Relaxed structures from a DFT study of a free-standing (100) film of 6 cation layers cut from antipolar orthorhombic (Pbca) Hf0.5Zr0.5O2; indexed on a 10.0 × 5.2 × 5.1 Å cell, Hf and Zr in alternate planes, at -3% biaxial strain, bare

They can include metastable forms, forms that only their symmetry keeps from distorting, and reference structures, such as a clean host or a free molecule. Many lattices were held, and may come from another functional. Learned potentials proposed many of the starting structures, and made any amorphous part.

A bulk crystal (Hf0.5Zr0.5O2), relaxed in r2SCAN+rVV10 with the lattice of the film's plane held:
{"group": "Pca2_1", "cell": {"a": 10.271, "b": 4.911, "c": 5.081}, "sites": [["Hf", "4a", 0.1158, 0.9957, 0.467], ["O", "4a", 0.021, 0.7538, 0.758], ["O", "4a", 0.0212, 0.2508, 0.7391], ["O", "4a", 0.2049, 0.6112, 0.3876], ["O", "4a", 0.2083, 0.1096, 0.1191], ["Zr", "4a", 0.117, 0.4964, 0.0292]]}

A film (6 Hf, 24 O and 6 Zr atoms), relaxed in r2SCAN+rVV10:
36
Lattice="4.9115 0 0 0 5.0813 0 0 0 29.3" pbc="T T F"
O 2.214 0.706 7.015
O 4.687 3.388 7.185
Zr 3.441 1.982 7.936
Hf 1.053 4.596 8.179
O 2.29 3.193 9.003
O 4.824 1.028 9.068
O 2.296 0.637 9.58
O 0 3.619 9.867
Hf 1.208 2.143 10.627
Zr 3.725 4.955 10.762
O 3.053 1.928 11.562
O 0.508 0.563 11.705
O 0.59 3.033 12.47
O 2.999 4.385 12.531
Zr 3.621 2.526 13.423
Hf 1.141 4.755 13.456
O 4.811 1.064 14.415
O 2.344 1.143 14.45
O 2.358 3.61 14.834
O 4.837 3.734 14.854
Hf 1.106 2.209 15.811
Zr 3.54 5.073 15.862
O 4.105 1.977 16.6
O 1.714 0.56 16.946
O 1.844 3.095 17.527
O 4.087 4.892 17.835
Zr 3.24 1.867 18.456
Hf 0.912 4.428 18.722
O 4.781 2.71 19.363
O 2.146 0.661 19.659
O 2.157 3.216 20.248
O 4.708 0.284 20.43
Hf 0.88 1.846 21.135
Zr 3.263 4.449 21.396
O 4.526 3.029 22.122
O 2.087 0.696 22.285

A film (6 Hf, 24 O and 6 Zr atoms), relaxed in r2SCAN+rVV10:
36
Lattice="4.9115 0 0 0 5.0813 0 0 0 29.3" pbc="T T F"
O 0.375 3.248 7.002
O 2.849 0.496 7.172
Zr 4.11 1.92 7.892
Hf 1.58 4.397 8.157
O 2.658 2.829 8.858
O 0.304 0.686 9.039
O 0.305 3.211 9.624
O 2.587 0.174 9.938
Hf 1.542 1.9 10.565
Zr 4.133 4.413 10.839
O 3.275 2.371 11.457
O 0.606 0.571 11.763
O 0.738 3.12 12.327
O 3.266 4.531 12.707
Zr 3.813 2.546 13.434
Hf 1.35 4.761 13.472
O 0.105 1.092 14.447
O 2.512 1.221 14.437
O 0.109 3.69 14.817
O 2.539 3.62 14.902
Zr 3.768 0.035 15.808
Hf 1.284 2.257 15.884
O 1.924 0.467 16.796
O 4.319 1.785 16.786
O 4.413 4.248 17.569
O 1.848 2.926 17.722
Hf 1.205 4.859 18.522
Zr 3.732 2.632 18.654
O 0.064 1.169 19.392
O 2.643 4.162 19.733
O 0.141 3.768 20.211
O 2.683 1.617 20.311
Zr 3.927 0.222 21.154
Hf 1.547 2.857 21.322
O 0.311 1.462 22.092
O 2.748 4.097 22.298

A film (6 Hf, 24 O and 6 Zr atoms), relaxed in r2SCAN+rVV10:
36
Lattice="4.9115 0 0 0 5.0813 0 0 0 29.2" pbc="T T F"
O 2.304 0.827 6.975
O 4.773 3.515 7.147
Zr 3.533 2.103 7.891
Hf 1.142 4.721 8.142
O 2.374 3.307 8.948
O 0.006 1.162 9.034
O 2.385 0.75 9.55
O 0.098 3.758 9.833
Hf 1.304 2.275 10.586
Zr 3.826 0.01 10.732
O 3.159 2.078 11.498
O 0.602 0.708 11.689
O 0.696 3.177 12.43
O 3.093 4.528 12.498
Zr 3.723 2.661 13.365
Hf 1.237 4.893 13.437
O 4.902 1.204 14.402
O 2.448 1.3 14.38
O 2.468 3.744 14.797
O 0.011 3.84 14.82
Zr 3.647 0.12 15.835
Hf 1.222 2.352 15.762
O 4.276 1.988 16.701
O 1.762 0.636 16.769
O 1.856 3.249 17.511
O 4.21 4.619 17.702
Zr 3.544 2.552 18.468
Hf 1.155 4.817 18.613
O 2.359 1.219 19.367
O 0.073 3.294 19.651
O 0.081 0.77 20.249
O 2.452 3.704 20.165
Hf 1.314 2.183 21.058
Zr 3.836 4.646 21.307
O 2.595 0.977 22.052
O 0.153 3.372 22.225

A film (6 Hf, 24 O and 6 Zr atoms), relaxed in r2SCAN+rVV10:
36
Lattice="4.9115 0 0 0 5.0813 0 0 0 29.3" pbc="T T F"
O 2.303 0.837 7.015
O 4.77 3.525 7.18
Zr 3.533 2.113 7.928
Hf 1.139 4.73 8.178
O 2.365 3.309 8.979
O 0.004 1.17 9.074
O 2.383 0.751 9.593
O 0.088 3.766 9.863
Hf 1.299 2.286 10.621
Zr 3.827 0.017 10.775
O 3.156 2.098 11.534
O 0.601 0.72 11.725
O 0.693 3.194 12.455
O 3.1 4.548 12.556
Zr 3.709 2.674 13.409
Hf 1.238 4.902 13.472
O 4.909 1.225 14.434
O 2.431 1.324 14.423
O 0.007 3.845 14.837
O 2.451 3.758 14.863
Zr 3.671 0.17 15.821
Hf 1.192 2.395 15.853
O 1.823 0.611 16.793
O 4.228 1.927 16.774
O 4.307 4.391 17.584
O 1.753 3.076 17.686
Hf 1.106 4.995 18.519
Zr 3.626 2.76 18.641
O 4.873 1.306 19.385
O 2.532 4.271 19.729
O 0.034 3.9 20.206
O 2.566 1.726 20.285
Zr 3.816 0.342 21.145
Hf 1.437 2.972 21.305
O 0.196 1.584 22.082
O 2.637 4.211 22.285

A film (6 Hf, 24 O and 6 Zr atoms), relaxed in r2SCAN+rVV10:
36
Lattice="4.9115 0 0 0 5.0813 0 0 0 29.3" pbc="T T F"
O 4.716 1.668 7.001
O 2.247 4.122 7.21
Hf 1.004 0.43 7.983
Zr 3.54 2.88 8.144
O 4.794 4.26 9.007
O 2.407 1.358 9.081
O 4.82 1.723 9.558
O 2.488 3.845 9.909
Zr 3.73 0.219 10.651
Hf 1.334 2.453 10.766
O 0.689 0.54 11.604
O 3.045 1.849 11.706
O 0.609 3.16 12.479
O 3.125 4.471 12.528
Hf 1.257 4.933 13.432
Zr 3.677 2.71 13.475
O 0.002 1.225 14.42
O 2.424 1.316 14.456
O 0.021 3.858 14.846
O 2.442 3.766 14.881
Zr 3.678 0.169 15.827
Hf 1.187 2.392 15.869
O 1.835 0.62 16.823
O 4.23 1.93 16.772
O 4.308 4.389 17.595
O 1.753 3.082 17.696
Hf 1.106 4.994 18.535
Zr 3.621 2.76 18.651
O 4.864 1.305 19.393
O 2.531 4.263 19.743
O 0.032 3.898 20.221
O 2.557 1.719 20.293
Zr 3.81 0.339 21.157
Hf 1.434 2.969 21.317
O 0.191 1.581 22.092
O 2.634 4.208 22.299

A film (6 Hf, 24 O and 6 Zr atoms), relaxed in r2SCAN+rVV10:
36
Lattice="4.9115 0 0 0 5.0813 0 0 0 29.3" pbc="T T F"
O 0.291 3.113 6.997
O 2.758 0.371 7.153
Zr 4.021 1.786 7.883
Hf 1.496 4.267 8.144
O 2.586 2.711 8.863
O 0.223 0.556 9.017
O 0.23 3.081 9.626
O 2.513 0.061 9.91
Hf 1.459 1.763 10.556
Zr 4.03 4.271 10.829
O 3.178 2.237 11.472
O 0.521 0.422 11.731
O 0.638 2.974 12.348
O 3.17 4.412 12.688
Zr 3.725 2.428 13.449
Hf 1.251 4.636 13.456
O 0.008 0.957 14.426
O 2.428 1.063 14.466
O 0.022 3.604 14.834
O 2.442 3.498 14.873
Hf 1.198 2.096 15.842
Zr 3.636 4.968 15.85
O 4.191 1.871 16.612
O 1.812 0.435 16.952
O 1.929 2.964 17.567
O 4.183 4.777 17.827
Zr 3.33 1.732 18.47
Hf 0.991 4.304 18.742
O 4.851 2.599 19.387
O 2.222 0.54 19.674
O 2.229 3.097 20.28
O 4.777 0.17 20.438
Hf 0.954 1.727 21.155
Zr 3.34 4.328 21.417
O 4.604 2.912 22.145
O 2.16 0.574 22.303
